Relaxed point defects in Sc7Ir8Cu15O30 (C2/m)

Each is one defect in a periodic cell, named by the atoms that it adds and removes. Nearby atoms may have rearranged, and its site needn't be the most stable one. Unless it was free, the lattice is the bulk crystal's, which may come from another functional.

O in place of one Sc atom (Cu30Ir16O61Sc13, charge -3, atomic moments summing to 2 μB), loosely relaxed in r2SCAN:
120
Lattice="0 9.4576 0 8.5267 4.7288 0.2219 2.9247 0 -18.0379" pbc="T T T"
Sc 11.401 4.734 -17.769
O 9.322 7.906 -17.456
O 9.326 11.015 -17.458
O 9.337 4.736 -17.433
Cu 6.245 3.074 -17.124
Cu 6.242 6.398 -17.126
Cu 6.077 9.47 -17.034
O 3.018 1.595 -16.66
O 2.843 4.733 -16.692
O 3.019 7.871 -16.662
Ir 9.472 6.322 -16.094
Ir 9.472 12.605 -16.097
Sc 9.311 9.463 -15.98
O 7.441 3.123 -15.726
O 7.439 6.352 -15.725
O 7.258 9.466 -15.648
Cu 4.249 1.725 -15.301
Cu 4.071 4.727 -15.318
Cu 4.246 7.763 -15.299
O 9.548 4.732 -14.756
O 9.513 7.825 -14.688
O 9.518 11.102 -14.692
Sc 7.416 4.739 -14.322
Ir 7.441 7.911 -14.295
Ir 7.445 11.023 -14.299
O 5.379 4.724 -14.045
O 5.473 7.756 -13.982
O 5.473 11.162 -13.979
Cu 2.238 2.902 -13.598
Cu 2.242 6.549 -13.597
Cu 10.68 4.719 -13.252
O 7.695 9.466 -13.06
O 7.51 3.132 -12.955
O 7.51 6.343 -12.955
Ir 5.464 3.169 -12.589
Ir 5.465 6.29 -12.592
O 3.428 3.054 -12.236
O 3.432 6.389 -12.236
O 3.32 9.449 -12.066
Cu 8.723 6.282 -11.6
Cu 8.733 12.657 -11.607
Cu 8.293 9.451 -11.303
O 5.634 4.732 -11.201
O 5.442 7.672 -11.145
O 5.437 11.269 -11.124
Sc 3.587 4.721 -10.944
Ir 3.463 1.571 -10.794
Ir 3.465 7.871 -10.792
O 10.031 9.448 -10.28
O 9.903 6.253 -10.226
O 9.903 12.647 -10.225
Cu 6.662 7.561 -9.782
Cu 6.667 11.322 -9.781
Cu 6.741 4.748 -9.724
O 7.205 9.454 -9.663
O 3.592 3.204 -9.442
O 3.596 6.238 -9.441
O 3.559 9.45 -9.434
Sc 1.542 3.134 -9.129
Sc 1.544 6.307 -9.138
Sc 1.497 9.447 -9.06
O 7.998 7.591 -8.441
O 7.998 11.315 -8.437
O 7.97 4.728 -8.329
Cu 4.88 3.082 -8.158
Cu 4.886 6.378 -8.158
Cu 4.671 9.448 -8
O 1.564 1.567 -7.66
O 1.364 4.72 -7.731
O 1.565 7.869 -7.661
Sc 7.766 9.452 -7.52
Ir 8.057 6.267 -6.978
Ir 8.056 12.643 -6.979
O 5.992 3.093 -6.69
O 5.995 6.363 -6.685
O 5.872 9.453 -6.617
Cu 2.717 1.63 -6.278
Cu 2.736 7.8 -6.293
Cu 2.497 4.703 -6.244
O 7.982 7.927 -5.733
O 7.979 10.984 -5.735
O 8.037 4.727 -5.529
Sc 5.974 4.725 -5.364
Ir 5.98 7.887 -5.289
Ir 5.978 11.023 -5.293
O 3.848 4.72 -4.936
O 3.912 7.854 -4.903
O 3.909 11.052 -4.898
Cu 9.191 7.865 -4.355
Cu 9.174 11.049 -4.345
Cu 9.204 4.729 -4.158
O 5.983 3.138 -3.925
O 5.98 6.309 -3.925
O 6.076 9.457 -3.918
Ir 3.948 3.154 -3.553
Ir 3.945 6.295 -3.559
Sc 4.019 9.451 -3.536
O 1.896 3.091 -3.197
O 1.894 6.365 -3.2
O 1.92 9.456 -3.053
Cu 7.416 9.446 -2.664
Cu 7.216 6.294 -2.569
Cu 7.23 12.604 -2.578
O 4.102 4.728 -2.219
O 3.958 7.82 -2.139
O 3.959 11.082 -2.138
Sc 2.051 4.73 -1.863
Ir 1.923 1.595 -1.748
Ir 1.923 7.861 -1.748
O 8.389 6.288 -1.167
O 8.517 9.459 -1.199
O 8.391 12.634 -1.168
Cu 5.236 4.741 -0.786
Cu 5.113 7.735 -0.708
Cu 5.118 11.16 -0.712
O 2.039 3.194 -0.4
O 2.039 6.265 -0.402
O 2.013 9.458 -0.423
Sc 8.482 7.88 0.206
Sc 8.483 11.044 0.204

O in place of one Sc atom (Cu30Ir16O61Sc13, charge -5), loosely relaxed in r2SCAN:
120
Lattice="0 9.4576 0 8.5267 4.7288 0.2219 2.9247 0 -18.0379" pbc="T T T"
Sc 2.923 0.003 -18.014
Sc 2.921 6.314 -18.006
Sc 11.441 7.879 -17.786
O 9.388 4.733 -17.457
O 9.363 7.942 -17.443
O 9.37 10.978 -17.445
Cu 6.317 3.068 -17.126
Cu 6.324 6.399 -17.125
Cu 6.137 9.453 -17.013
O 3.072 1.574 -16.652
O 2.889 4.731 -16.64
O 3.074 7.891 -16.65
Ir 9.52 6.32 -16.115
Ir 9.52 12.603 -16.116
Sc 9.36 9.462 -15.908
O 7.498 3.126 -15.721
O 7.501 6.339 -15.715
O 7.311 9.457 -15.63
Cu 4.218 1.523 -15.208
Cu 3.985 4.729 -15.167
Cu 4.225 7.946 -15.208
O 9.543 4.732 -14.809
O 9.583 7.783 -14.67
O 9.584 11.143 -14.67
Ir 7.527 7.893 -14.293
Ir 7.526 11.029 -14.298
Sc 7.381 4.731 -14.239
O 5.334 4.725 -13.944
O 5.514 7.932 -13.898
O 5.512 10.986 -13.903
Cu 2.272 9.454 -13.657
Cu 2.34 2.913 -13.559
Cu 2.342 6.545 -13.557
O 7.619 3.129 -12.956
O 7.62 6.331 -12.955
O 7.624 9.463 -12.94
Ir 5.528 3.161 -12.556
Ir 5.53 6.294 -12.558
Sc 5.496 9.461 -12.363
O 3.451 9.45 -12.254
O 3.564 2.956 -12.242
O 3.568 6.489 -12.241
Cu 9.067 9.461 -11.714
Cu 8.848 6.236 -11.615
Cu 8.851 12.656 -11.616
O 5.674 4.728 -11.286
O 5.592 7.77 -11.125
O 5.592 11.146 -11.121
Ir 3.527 1.538 -10.796
Ir 3.525 7.908 -10.797
O 1.949 4.72 -10.746
O 10.014 6.189 -10.235
O 10.015 12.708 -10.233
Cu 6.792 4.722 -9.836
Cu 6.741 7.562 -9.703
Cu 6.744 11.353 -9.704
O 8.216 9.457 -9.585
O 3.572 9.45 -9.377
O 3.486 2.864 -9.29
O 3.491 6.591 -9.28
Sc 9.979 8.012 -9.191
Sc 9.992 10.886 -9.19
Sc 1.524 9.451 -8.918
O 7.937 4.728 -8.337
O 7.962 7.536 -8.339
O 7.969 11.381 -8.34
Cu 4.759 2.832 -8.049
Cu 4.771 6.623 -8.044
Cu 4.725 9.437 -7.953
O 1.494 4.719 -7.778
O 1.484 1.584 -7.601
O 1.485 7.868 -7.597
Sc 7.939 9.46 -7.514
Ir 8.019 6.232 -6.915
Ir 8.017 12.684 -6.916
O 5.938 3.057 -6.651
O 5.943 6.397 -6.639
O 5.969 9.453 -6.586
Cu 2.725 1.694 -6.295
Cu 2.619 4.716 -6.313
Cu 2.732 7.782 -6.297
O 8.005 7.893 -5.669
O 8.004 11.023 -5.67
Sc 6.035 4.722 -5.41
O 8.074 4.73 -5.412
Ir 6.004 11.016 -5.254
Ir 6.006 7.897 -5.246
O 3.887 4.723 -4.908
O 3.925 7.839 -4.899
O 3.923 11.076 -4.9
Cu 9.218 7.828 -4.31
Cu 0.76 9.458 -4.328
Cu 9.202 11.103 -4.295
O 5.994 3.151 -3.902
O 5.992 6.297 -3.901
O 6.162 9.463 -3.862
Sc 4.104 9.457 -3.594
Ir 3.972 3.156 -3.534
Ir 3.97 6.295 -3.538
O 1.922 3.091 -3.154
O 1.921 6.366 -3.154
O 2.003 9.457 -3.009
Cu 7.239 6.309 -2.554
Cu 7.496 9.474 -2.616
Cu 7.25 12.596 -2.562
O 4.132 4.729 -2.197
O 3.995 7.841 -2.128
O 3.996 11.065 -2.124
Sc 2.088 4.729 -1.834
Ir 1.97 1.596 -1.715
Ir 1.97 7.86 -1.715
O 8.423 6.309 -1.151
O 8.424 12.612 -1.15
O 8.574 9.462 -1.139
Cu 5.301 4.741 -0.808
Cu 5.156 7.78 -0.702
Cu 5.164 11.119 -0.706
O 2.078 3.195 -0.36
O 2.086 6.262 -0.359
O 2.068 9.457 -0.391

O in place of one Sc atom (Cu30Ir16O61Sc13, charge -2, atomic moments summing to 2.9 μB), loosely relaxed in r2SCAN:
120
Lattice="0 9.4576 0 8.5267 4.7288 0.2219 2.9247 0 -18.0379" pbc="T T T"
O 9.408 4.728 -17.453
O 9.372 7.928 -17.467
O 9.377 10.987 -17.466
Cu 6.294 3.027 -17.142
Cu 6.297 6.428 -17.145
Cu 6.178 9.439 -17.053
O 3.037 1.554 -16.688
O 2.903 4.73 -16.655
O 3.038 7.9 -16.689
Ir 9.496 6.325 -16.126
Ir 9.496 12.59 -16.124
Sc 9.372 9.458 -15.989
O 7.464 3.108 -15.733
O 7.466 6.352 -15.733
O 7.315 9.457 -15.625
Cu 4.192 1.604 -15.267
Cu 4.204 7.863 -15.277
Cu 4.012 4.741 -15.19
O 9.488 4.73 -14.822
O 9.514 7.81 -14.673
O 9.515 11.106 -14.671
Sc 7.379 4.729 -14.347
Ir 7.461 7.869 -14.307
Ir 7.461 11.049 -14.307
O 5.314 4.729 -13.89
O 5.432 7.86 -13.91
O 5.43 11.059 -13.909
Cu 2.251 2.939 -13.55
Cu 2.247 6.522 -13.542
Cu 10.678 4.733 -13.434
O 7.512 3.167 -12.96
O 7.517 6.292 -12.963
O 7.525 9.459 -12.973
Ir 5.45 3.168 -12.51
Ir 5.454 6.292 -12.513
Sc 5.452 9.457 -12.504
O 3.38 9.459 -12.315
O 3.488 2.896 -12.213
O 3.492 6.558 -12.212
Cu 8.815 6.325 -11.68
Cu 8.814 12.617 -11.681
Cu 8.772 9.451 -11.63
O 5.646 4.731 -11.274
O 5.514 7.848 -11.13
O 5.511 11.067 -11.131
Ir 3.458 1.475 -10.818
Ir 3.459 7.982 -10.82
O 9.941 6.241 -10.258
O 9.943 12.678 -10.259
O 9.85 9.459 -10.207
Cu 6.669 7.804 -9.704
Cu 6.667 11.107 -9.708
Cu 6.054 4.729 -9.469
O 3.551 2.819 -9.39
O 3.557 6.631 -9.395
O 3.461 9.456 -9.348
Sc 1.576 3.196 -9.187
Sc 1.58 6.266 -9.184
Sc 9.856 4.731 -8.771
O 7.803 4.728 -8.429
O 7.983 7.875 -8.44
O 7.983 11.038 -8.446
Cu 4.804 2.768 -8.085
Cu 4.805 6.694 -8.081
Cu 4.679 9.451 -7.955
O 4.981 4.726 -7.811
O 1.515 1.586 -7.669
O 1.517 4.729 -7.705
O 1.514 7.873 -7.669
Ir 8.007 6.325 -7.072
Sc 7.998 9.458 -7.061
Ir 8.003 12.587 -7.075
O 6.013 2.844 -6.677
O 6.017 6.605 -6.673
O 5.928 9.452 -6.581
Cu 2.72 1.616 -6.295
Cu 2.723 7.827 -6.3
Cu 2.608 4.715 -6.231
Sc 5.828 4.723 -5.774
O 7.986 4.726 -5.723
O 8.044 7.856 -5.654
O 8.045 11.058 -5.655
Ir 6.015 7.926 -5.206
Ir 6.017 10.981 -5.21
O 3.892 4.719 -4.896
O 3.942 7.853 -4.916
O 3.943 11.047 -4.914
Cu 0.741 2.996 -4.542
Cu 9.126 4.721 -4.254
Cu 9.257 11.192 -4.31
O 5.993 3.21 -4.01
O 5.992 6.237 -4.007
O 6.044 9.456 -3.748
Ir 3.988 6.29 -3.55
Ir 3.989 3.151 -3.547
Sc 3.984 9.449 -3.533
O 1.935 3.073 -3.165
O 1.934 6.371 -3.165
O 1.857 9.451 -3.096
Cu 7.243 12.696 -2.661
Cu 7.222 6.224 -2.637
Cu 7.361 9.464 -2.503
O 4.159 4.723 -2.219
O 3.969 7.831 -2.13
O 3.971 11.066 -2.125
Sc 2.112 4.722 -1.856
Ir 1.94 1.577 -1.751
Ir 1.938 7.867 -1.752
O 8.39 6.318 -1.213
O 8.59 9.456 -1.16
O 8.39 12.597 -1.218
Cu 5.355 4.724 -0.846
Cu 5.146 7.787 -0.716
Cu 5.147 11.104 -0.71
O 2.09 3.166 -0.398
O 2.093 6.28 -0.4
O 2.079 9.45 -0.413
Sc 0.017 9.456 -0.078
Sc 0.004 3.14 -0.015
Sc 0.005 6.317 -0.02

O in place of one Sc atom (Cu30Ir16O61Sc13, charge -4, atomic moments summing to 1 μB), loosely relaxed in r2SCAN:
120
Lattice="0 9.4576 0 8.5267 4.7288 0.2219 2.9247 0 -18.0379" pbc="T T T"
Sc 11.382 7.881 -17.813
Sc 11.378 4.735 -17.748
O 9.304 7.912 -17.451
O 9.308 11.01 -17.453
O 9.315 4.732 -17.445
Cu 6.218 3.097 -17.106
Cu 6.225 6.375 -17.118
Cu 6.059 9.456 -17.04
O 3.022 1.6 -16.655
O 2.827 4.735 -16.686
O 3.018 7.87 -16.656
Ir 9.468 6.314 -16.102
Ir 9.465 12.608 -16.102
Sc 9.287 9.463 -15.94
O 7.439 3.14 -15.732
O 7.441 6.318 -15.739
O 7.239 9.459 -15.661
Cu 4.255 1.727 -15.296
Cu 4.068 4.733 -15.323
Cu 4.254 7.749 -15.3
O 9.543 4.731 -14.76
O 9.524 7.806 -14.691
O 9.522 11.118 -14.69
Sc 7.396 4.73 -14.294
Ir 7.446 7.898 -14.317
Ir 7.443 11.017 -14.31
O 5.367 4.722 -14.045
O 5.467 7.774 -13.978
O 5.463 11.134 -13.969
Cu 2.239 2.896 -13.593
Cu 2.241 6.55 -13.593
Cu 10.68 4.719 -13.252
O 7.689 9.451 -13.061
O 7.515 3.112 -12.956
O 7.516 6.349 -12.958
Ir 5.467 3.155 -12.588
Ir 5.469 6.295 -12.596
O 3.433 3.051 -12.235
O 3.436 6.387 -12.237
O 3.32 9.449 -12.067
Cu 8.723 6.301 -11.599
Cu 8.735 12.61 -11.609
Cu 8.287 9.375 -11.302
O 5.653 4.732 -11.209
O 5.451 7.69 -11.158
O 5.455 11.221 -11.149
Sc 3.609 4.72 -10.943
Ir 3.476 1.569 -10.795
Ir 3.473 7.87 -10.797
O 10.058 9.438 -10.286
O 9.908 6.251 -10.229
O 9.906 12.643 -10.231
Cu 6.666 7.552 -9.787
Cu 6.668 11.393 -9.777
Cu 6.75 4.75 -9.714
O 7.265 9.494 -9.638
O 3.603 3.206 -9.444
O 3.596 6.239 -9.444
O 3.575 9.447 -9.438
Sc 1.536 6.296 -9.16
Sc 1.546 3.135 -9.144
Sc 1.516 9.444 -9.077
O 8.01 7.577 -8.441
O 8.007 11.354 -8.424
O 7.994 4.733 -8.315
Cu 4.925 3.106 -8.19
Cu 4.921 6.372 -8.193
Cu 4.696 9.436 -8.013
O 1.577 1.564 -7.664
O 1.367 4.722 -7.736
O 1.577 7.869 -7.666
Sc 7.76 9.457 -7.571
Ir 8.073 6.271 -6.967
Ir 8.072 12.658 -6.959
O 6.005 3.096 -6.69
O 6.006 6.374 -6.692
O 5.884 9.454 -6.615
Cu 2.732 1.624 -6.286
Cu 2.499 4.708 -6.253
Cu 2.749 7.806 -6.3
O 7.983 7.934 -5.727
O 7.981 10.989 -5.728
O 8.042 4.741 -5.499
Sc 5.986 4.734 -5.387
Ir 5.984 7.89 -5.288
Ir 5.983 11.027 -5.294
O 3.85 4.723 -4.94
O 3.914 7.857 -4.903
O 3.912 11.053 -4.899
Cu 9.188 7.873 -4.351
Cu 9.172 11.047 -4.341
Cu 9.22 4.739 -4.149
O 5.976 3.148 -3.93
O 5.972 6.306 -3.925
O 6.08 9.46 -3.915
Ir 3.941 3.156 -3.556
Ir 3.938 6.296 -3.56
Sc 4.026 9.453 -3.54
O 1.891 3.099 -3.192
O 1.889 6.361 -3.194
O 1.931 9.46 -3.045
Cu 7.417 9.45 -2.663
Cu 7.2 6.282 -2.56
Cu 7.217 12.619 -2.576
O 4.08 4.729 -2.222
O 3.947 7.823 -2.139
O 3.948 11.085 -2.137
Sc 2.029 4.731 -1.847
Ir 1.912 1.6 -1.743
Ir 1.911 7.861 -1.745
O 8.376 6.289 -1.158
O 8.502 9.461 -1.19
O 8.378 12.637 -1.161
Cu 5.217 4.733 -0.795
Cu 5.096 7.737 -0.702
Cu 5.101 11.165 -0.705
O 2.017 3.197 -0.393
O 2.018 6.266 -0.396
O 1.99 9.458 -0.424
Sc 8.461 11.045 0.22

O in place of one Ir atom (Cu30Ir15O61Sc14, charge -1, atomic moments summing to 3.9 μB), loosely relaxed in r2SCAN:
120
Lattice="0 9.4576 0 8.5267 4.7288 0.2219 2.9247 0 -18.0379" pbc="T T T"
Sc 2.931 3.135 -18.014
Sc 2.944 6.289 -17.98
O 9.42 4.716 -17.461
O 9.384 7.922 -17.436
O 9.397 10.977 -17.422
Cu 6.315 2.984 -17.138
Cu 6.332 6.42 -17.101
Cu 6.175 9.434 -17.034
O 3.061 1.555 -16.676
O 2.921 4.699 -16.608
O 3.063 7.886 -16.628
Ir 9.513 6.302 -16.111
Ir 9.516 12.597 -16.102
Sc 9.38 9.432 -15.927
O 7.482 3.089 -15.733
O 7.505 6.336 -15.692
O 7.323 9.458 -15.618
Cu 4.303 1.539 -15.343
Cu 4.228 7.945 -15.214
Cu 3.921 4.785 -15.008
O 9.54 4.733 -14.791
O 9.502 7.739 -14.669
O 9.517 11.14 -14.676
Sc 7.389 4.629 -14.261
Ir 7.482 7.88 -14.29
Ir 7.484 11.052 -14.285
O 5.429 5.062 -14.019
O 5.487 11.01 -14.01
O 5.465 7.903 -13.849
O 2.669 4.661 -13.452
Cu 2.19 6.601 -13.482
Cu 10.696 14.14 -13.344
Cu 10.632 7.488 -13.21
O 7.688 3.125 -12.975
O 7.513 6.307 -12.937
O 7.567 9.468 -12.93
Ir 5.478 6.364 -12.52
Sc 5.505 9.675 -12.523
O 3.383 9.405 -12.166
O 3.386 2.672 -12.134
O 3.483 6.603 -12.116
Cu 8.896 12.575 -11.656
Cu 8.756 6.308 -11.599
Cu 8.839 9.456 -11.602
Sc 3.487 4.55 -11.384
O 5.481 4.928 -11.161
O 5.511 7.881 -11.14
O 5.449 10.817 -10.897
Ir 3.448 1.396 -10.696
Ir 3.491 7.969 -10.695
O 9.891 6.229 -10.173
O 10.088 9.439 -10.245
O 9.951 12.642 -10.162
Cu 6.568 4.853 -9.726
Cu 6.683 7.832 -9.725
O 3.587 3.047 -9.502
Cu 6.608 10.934 -9.546
O 3.595 6.396 -9.415
O 3.465 9.408 -9.187
Sc 1.547 3.13 -9.09
Sc 1.58 6.274 -9.074
Sc 9.892 4.706 -8.709
O 7.831 4.726 -8.392
O 7.971 7.892 -8.42
O 8.007 11.004 -8.383
Cu 4.84 2.972 -8.163
Cu 4.883 6.455 -8.133
Cu 4.736 9.424 -7.902
O 1.533 4.692 -7.662
O 1.571 1.598 -7.62
O 1.544 7.822 -7.601
Ir 8.046 6.308 -7.058
Ir 8.024 12.599 -7.053
Sc 8.009 9.433 -6.989
O 5.973 3.07 -6.701
O 6.011 6.355 -6.677
O 5.957 9.437 -6.558
Cu 2.746 1.604 -6.224
Cu 2.675 4.692 -6.226
Cu 2.742 7.8 -6.223
O 8.103 4.731 -5.706
O 8.077 7.804 -5.624
O 8.067 11.088 -5.641
Sc 6.018 4.694 -5.347
Ir 6.03 11.02 -5.257
Ir 6.036 7.863 -5.246
O 3.944 4.704 -4.891
O 3.99 7.852 -4.881
O 3.987 11.022 -4.875
Cu 0.769 2.967 -4.491
Cu 0.752 6.461 -4.499
Cu 0.766 9.443 -4.511
O 6.063 3.135 -3.907
O 6.053 6.274 -3.916
O 6.117 9.448 -3.88
Ir 4.023 3.132 -3.521
Ir 4.021 6.282 -3.527
Sc 4.031 9.438 -3.47
O 1.981 6.342 -3.155
O 1.989 3.077 -3.138
O 1.932 9.427 -3.076
Cu 7.286 6.298 -2.564
Cu 7.409 9.45 -2.567
Cu 7.305 12.555 -2.559
O 4.154 4.71 -2.205
O 4.024 7.805 -2.112
O 4.03 11.064 -2.105
Sc 2.107 4.726 -1.793
Ir 1.989 1.561 -1.733
Ir 1.987 7.842 -1.729
O 8.458 6.296 -1.169
O 8.58 9.454 -1.15
O 8.461 12.57 -1.149
Cu 5.333 4.711 -0.819
Cu 5.178 7.763 -0.683
Cu 5.195 11.112 -0.683
O 2.099 3.147 -0.384
O 2.113 6.271 -0.352
O 2.091 9.428 -0.407
Sc 0.027 9.442 -0.005

O in place of one Ir atom (Cu30Ir15O61Sc14, charge -3, atomic moments summing to 1.9 μB), loosely relaxed in r2SCAN:
120
Lattice="0 9.4576 0 8.5267 4.7288 0.2219 2.9247 0 -18.0379" pbc="T T T"
Sc 11.4 4.704 -17.798
Sc 11.411 11.019 -17.811
O 9.343 4.697 -17.463
O 9.34 7.879 -17.478
O 9.334 10.953 -17.474
Cu 6.276 3.053 -17.135
Cu 6.287 6.377 -17.133
Cu 6.09 9.399 -17.048
O 3.05 1.562 -16.685
O 2.86 4.699 -16.689
O 3.047 7.856 -16.665
Ir 9.507 6.28 -16.134
Ir 9.492 12.566 -16.14
Sc 9.32 9.403 -15.986
O 7.472 3.106 -15.737
O 7.487 6.294 -15.735
O 7.27 9.415 -15.669
Cu 4.228 1.607 -15.289
Cu 4.244 7.846 -15.263
Cu 3.992 4.719 -15.231
O 9.537 4.691 -14.823
O 9.571 7.761 -14.71
O 9.534 11.072 -14.727
Sc 7.43 4.708 -14.253
Ir 7.517 7.855 -14.332
Ir 7.491 10.998 -14.342
O 5.371 4.716 -14.012
O 5.475 11.037 -13.953
O 5.518 7.866 -13.937
Cu 2.364 3.063 -13.659
Cu 2.312 6.38 -13.662
Cu 2.247 9.307 -13.69
O 7.627 3.072 -12.962
O 7.544 9.423 -13.001
O 7.637 6.332 -12.929
Ir 5.545 3.151 -12.599
Ir 5.559 6.262 -12.624
O 3.44 9.253 -12.366
Sc 5.401 9.542 -12.398
O 3.542 3.192 -12.326
O 3.527 6.287 -12.313
Cu 8.815 9.499 -11.67
Cu 8.849 12.606 -11.588
Cu 8.746 6.378 -11.453
O 5.693 4.717 -11.25
O 5.572 7.757 -11.22
O 5.727 11.136 -11.236
Sc 3.596 4.614 -10.903
Ir 3.521 7.829 -10.925
O 9.989 9.574 -10.269
O 10.035 12.766 -10.213
O 9.854 6.363 -10.043
Cu 6.928 4.748 -9.866
Cu 6.845 11.286 -9.858
Cu 6.646 7.763 -9.73
O 3.762 9.219 -9.603
O 3.58 6.344 -9.509
O 3.457 3.462 -9.307
Sc 1.524 6.445 -9.126
Sc 1.927 0.273 -8.929
Sc 10.003 7.978 -8.896
O 8.036 4.791 -8.391
O 7.845 7.986 -8.378
O 7.953 11.121 -8.426
Cu 4.666 2.839 -8.111
Cu 4.723 6.546 -8.116
Cu 4.85 9.241 -8.133
O 1.503 8.009 -7.668
O 1.438 4.876 -7.632
O 3.641 10.631 -7.647
O 1.313 1.791 -7.532
Ir 7.886 6.38 -7.059
Ir 8 12.681 -7.069
Sc 7.953 9.56 -7.018
O 5.931 3.064 -6.727
O 5.809 6.402 -6.653
O 5.9 9.438 -6.575
Cu 2.63 7.831 -6.26
Cu 2.597 4.782 -6.218
Cu 2.526 1.694 -6.147
O 8.047 4.799 -5.706
O 7.917 7.893 -5.626
O 7.948 11.152 -5.622
Sc 5.975 4.709 -5.435
Ir 5.926 11.046 -5.282
Ir 5.903 7.895 -5.234
O 3.879 4.704 -4.887
O 3.842 7.835 -4.89
O 3.866 11.046 -4.846
Cu 9.24 4.783 -4.304
Cu 9.201 7.702 -4.327
Cu 9.158 11.228 -4.262
O 5.963 3.166 -3.93
O 5.942 6.271 -3.928
O 6.043 9.489 -3.875
Ir 3.935 3.14 -3.514
Ir 3.923 6.283 -3.533
Sc 3.975 9.423 -3.524
O 1.89 3.064 -3.169
O 1.88 6.355 -3.158
O 1.856 9.441 -3.07
Cu 7.174 6.259 -2.573
Cu 7.36 9.483 -2.599
Cu 7.213 12.599 -2.585
O 4.099 4.726 -2.204
O 3.933 7.815 -2.117
O 3.931 11.049 -2.116
Sc 2.054 4.712 -1.84
Ir 1.902 1.569 -1.74
Ir 1.901 7.849 -1.736
O 8.364 6.268 -1.184
O 8.527 9.441 -1.19
O 8.37 12.594 -1.173
Cu 5.25 4.736 -0.806
Cu 5.106 7.73 -0.703
Cu 5.104 11.082 -0.704
O 2.054 3.165 -0.392
O 2.054 6.259 -0.385
O 2.007 9.438 -0.416
Sc 8.492 7.851 0.199

O in place of one Ir atom (Cu30Ir15O61Sc14, charge -5), loosely relaxed in r2SCAN:
120
Lattice="0 9.4576 0 8.5267 4.7288 0.2219 2.9247 0 -18.0379" pbc="T T T"
Sc 11.408 4.706 -17.791
O 9.352 4.725 -17.465
O 9.349 7.913 -17.472
O 9.358 10.964 -17.477
Cu 6.294 3.06 -17.141
Cu 6.319 6.37 -17.135
Cu 6.117 9.432 -17.049
O 3.075 1.565 -16.682
O 2.884 4.705 -16.695
O 3.072 7.856 -16.667
Ir 9.526 6.306 -16.132
Ir 9.516 12.586 -16.148
Sc 9.352 9.431 -15.953
O 7.495 3.139 -15.747
O 7.511 6.333 -15.73
O 7.306 9.467 -15.681
Cu 4.266 1.624 -15.288
Cu 3.999 4.783 -15.223
Cu 4.241 7.929 -15.231
O 9.556 4.709 -14.84
O 9.611 7.778 -14.7
O 9.595 11.107 -14.721
Ir 7.555 7.915 -14.332
Ir 7.545 11.034 -14.337
Sc 7.439 4.729 -14.226
O 5.39 4.825 -14.022
O 5.534 11.107 -13.97
O 5.553 7.97 -13.939
Cu 2.415 3.184 -13.65
Cu 2.313 9.39 -13.75
Cu 2.37 6.463 -13.634
O 7.686 3.088 -12.966
O 7.649 6.383 -12.973
O 7.635 9.47 -12.972
Ir 5.592 3.247 -12.63
Ir 5.559 6.37 -12.619
O 3.612 3.442 -12.353
O 3.413 9.517 -12.368
Sc 5.386 9.614 -12.388
O 3.564 6.43 -12.272
Cu 8.909 9.485 -11.564
Cu 8.862 12.389 -11.569
Cu 8.656 6.452 -11.454
O 5.678 4.797 -11.279
O 5.828 11.216 -11.299
O 5.58 7.879 -11.218
Ir 3.515 7.993 -10.933
Sc 3.673 4.519 -10.579
O 10.038 12.486 -10.199
O 10.083 9.424 -10.108
O 9.659 6.364 -10.005
Cu 6.929 11.278 -9.89
Cu 6.82 4.752 -9.824
O 3.688 6.515 -9.671
Cu 6.667 7.649 -9.749
O 3.554 2.773 -9.614
O 3.516 9.316 -9.382
Sc 1.535 9.451 -9.217
Sc 1.691 3.105 -8.899
Sc 1.816 6.128 -8.792
O 8.015 11.045 -8.453
O 7.931 4.653 -8.35
O 7.859 7.772 -8.375
Cu 4.721 2.826 -8.214
Cu 4.775 6.465 -8.164
O 3.38 4.805 -8.113
Cu 4.575 9.245 -7.953
O 1.438 1.457 -7.579
O 1.432 7.866 -7.62
O 9.638 9.339 -7.186
Sc 7.702 9.438 -7.198
Ir 7.937 6.242 -7.014
Ir 7.943 12.534 -7.036
O 5.847 2.953 -6.728
O 5.869 6.357 -6.654
O 5.705 9.38 -6.507
Cu 2.581 1.52 -6.192
Cu 2.521 4.602 -6.198
Cu 2.6 7.871 -6.237
O 8.004 4.646 -5.642
O 7.869 7.811 -5.636
O 7.878 10.981 -5.634
Sc 5.93 4.631 -5.5
Ir 5.881 7.816 -5.211
Ir 5.877 10.975 -5.242
O 3.853 4.654 -4.869
O 3.809 7.791 -4.86
O 3.821 11.006 -4.849
Cu 9.166 7.77 -4.337
Cu 9.127 11.071 -4.297
Cu 9.195 14.11 -4.251
O 5.948 3.128 -3.921
O 5.93 6.171 -3.927
O 6.026 9.418 -3.833
Ir 3.921 3.102 -3.509
Ir 3.908 6.228 -3.524
Sc 3.972 9.39 -3.53
O 1.866 3.035 -3.168
O 1.859 6.339 -3.167
O 1.847 9.411 -3.048
Cu 7.164 6.184 -2.573
Cu 7.384 9.444 -2.605
Cu 7.214 12.597 -2.591
O 4.107 4.675 -2.194
O 3.93 7.78 -2.11
O 3.921 11.005 -2.097
Sc 2.057 4.691 -1.87
Ir 1.89 1.547 -1.729
Ir 1.902 7.823 -1.727
O 8.349 6.269 -1.178
O 8.54 9.438 -1.185
O 8.369 12.598 -1.17
Cu 5.267 4.728 -0.81
Cu 5.113 7.74 -0.697
Cu 5.104 11.072 -0.689
O 2.06 3.155 -0.394
O 2.079 6.225 -0.382
O 2.017 9.415 -0.405
Sc 8.498 7.854 0.205
Sc 8.513 11.019 0.22
